Relaxed crystal structures

Cs3Fe2Br9 (P63/mmc), relaxed in r2SCAN+rVV10:
{"group": "P6_3/mmc", "cell": {"a": 7.522, "c": 18.519}, "sites": [["Cs", "2b", 0, 0, 0.25], ["Cs", "4f", "1/3", "2/3", 0.0825], ["Fe", "4f", "1/3", "2/3", 0.6532], ["Br", "6h", 0.5117, 0.0234, 0.25], ["Br", "12k", 0.1716, 0.3432, 0.5871]]}

KFeBr4 (Pnma), relaxed in r2SCAN+rVV10:
{"group": "Pnma", "cell": {"a": 10.706, "b": 7.462, "c": 10.088}, "sites": [["K", "4c", 0.2035, 0.25, 0.2313], ["Fe", "4c", 0.0509, 0.25, 0.6826], ["Br", "4c", 0.8736, 0.25, 0.5486], ["Br", "4c", 0.2376, 0.25, 0.5631], ["Br", "8d", 0.0497, 0.997, 0.8214]]}

LiFeBr4 (P21/c), relaxed in r2SCAN+rVV10:
{"group": "P2_1/c", "cell": {"a": 7.424, "b": 6.704, "c": 13.396, "beta": 92.87}, "sites": [["Li", "4e", 0.144, 0.9941, 0.3732], ["Fe", "4e", 0.706, 0.3234, 0.9007], ["Br", "4e", 0.6871, 0.1721, 0.0564], ["Br", "4e", 0.8118, 0.6507, 0.9346], ["Br", "4e", 0.9388, 0.1708, 0.813], ["Br", "4e", 0.434, 0.3192, 0.8074]]}

Cs2FeBr6 (Fm-3m), relaxed in r2SCAN+rVV10:
{"group": "Fm-3m", "cell": {"a": 10.496}, "sites": [["Cs", "8c", 0.25, 0.25, 0.25], ["Fe", "4a", 0, 0, 0], ["Br", "24e", 0.2381, 0, 0]]}

FeAlBr6 (R3), relaxed in r2SCAN+rVV10:
{"group": "R3", "cell": {"a": 6.37, "c": 18.464}, "sites": [["Fe", "3a", 0, 0, 0.3333], ["Al", "3a", 0, 0, 0.6661], ["Br", "9b", 0.3563, 0.0062, 0.078], ["Br", "9b", 0.6484, 0.0048, 0.9213]]}

FeAlBr6 (R3), relaxed in r2SCAN:
{"group": "R3", "cell": {"a": 6.436, "c": 19.281}, "sites": [["Fe", "3a", 0, 0, 0.3333], ["Al", "3a", 0, 0, 0.6664], ["Br", "9b", 0.3611, 0.006, 0.075], ["Br", "9b", 0.6442, 0.0054, 0.9246]]}

Fe2ZrBr10 (C2/m), relaxed in r2SCAN+rVV10:
{"group": "C2/m", "cell": {"a": 6.409, "b": 18.847, "c": 6.482, "beta": 107.49}, "sites": [["Zr", "2a", 0, 0, 0], ["Fe", "4g", 0, 0.2013, 0], ["Br", "8j", 0.2326, 0.1044, 0.244], ["Br", "8j", 0.2504, 0.2936, 0.2358], ["Br", "4i", 0.7486, 0, 0.2379]]}

Fe2HfBr10 (C2/m), relaxed in r2SCAN+rVV10:
{"group": "C2/m", "cell": {"a": 6.412, "b": 18.75, "c": 6.482, "beta": 107.44}, "sites": [["Hf", "2a", 0, 0, 0], ["Fe", "4g", 0, 0.2013, 0], ["Br", "8j", 0.2318, 0.1033, 0.2425], ["Br", "8j", 0.2504, 0.2936, 0.2362], ["Br", "4i", 0.7502, 0, 0.2365]]}

NaFeBr4 (P212121), relaxed in r2SCAN+rVV10:
{"group": "P2_12_12_1", "cell": {"a": 10.732, "b": 10.256, "c": 6.497}, "sites": [["Na", "4a", 0.098, 0.2263, 0.6835], ["Fe", "4a", 0.0397, 0.4967, 0.2069], ["Br", "4a", 0.0343, 0.5029, 0.5695], ["Br", "4a", 0.1532, 0.3137, 0.1039], ["Br", "4a", 0.3393, 0.009, 0.9355], ["Br", "4a", 0.3635, 0.3145, 0.5751]]}

Fe2HfBr10 (P2/c), relaxed in r2SCAN+rVV10:
{"group": "P2/c", "cell": {"a": 6.54, "b": 18.908, "c": 6.427, "beta": 108.28}, "sites": [["Fe", "2e", 0, 0.0488, 0.25], ["Fe", "2e", 0, 0.2431, 0.25], ["Hf", "2e", 0, 0.6407, 0.25], ["Br", "4g", 0.2343, 0.0435, 0.0016], ["Br", "4g", 0.2391, 0.1465, 0.47], ["Br", "4g", 0.2288, 0.2493, -0.0001], ["Br", "4g", 0.2414, 0.3385, 0.4956], ["Br", "4g", 0.2567, 0.4444, 0.9843]]}

Fe2HfBr10 (P-1), relaxed in r2SCAN+rVV10:
{"group": "P-1", "cell": {"a": 6.478, "b": 7.609, "c": 16.278, "alpha": 90.39, "beta": 78.27, "gamma": 73.12}, "sites": [["Hf", "2i", 0.8998, 0.8679, 0.1023], ["Fe", "2i", 0.6978, 0.2089, 0.3022], ["Fe", "2i", 0.1018, 0.3481, 0.4009], ["Br", "2i", 0.8034, 0.9333, 0.9539], ["Br", "2i", 0.9938, 0.8928, 0.2513], ["Br", "2i", 0.6235, 0.2155, 0.156], ["Br", "2i", 0.2025, 0.579, 0.0579], ["Br", "2i", 0.5984, 0.7321, 0.1513], ["Br", "2i", 0.817, 0.1785, 0.4431], ["Br", "2i", 0.9884, 0.3738, 0.2604], ["Br", "2i", 0.3974, 0.5074, 0.3478], ["Br", "2i", 0.4102, 0.0468, 0.3585], ["Br", "2i", 0.1731, 0.3378, 0.5485]]}
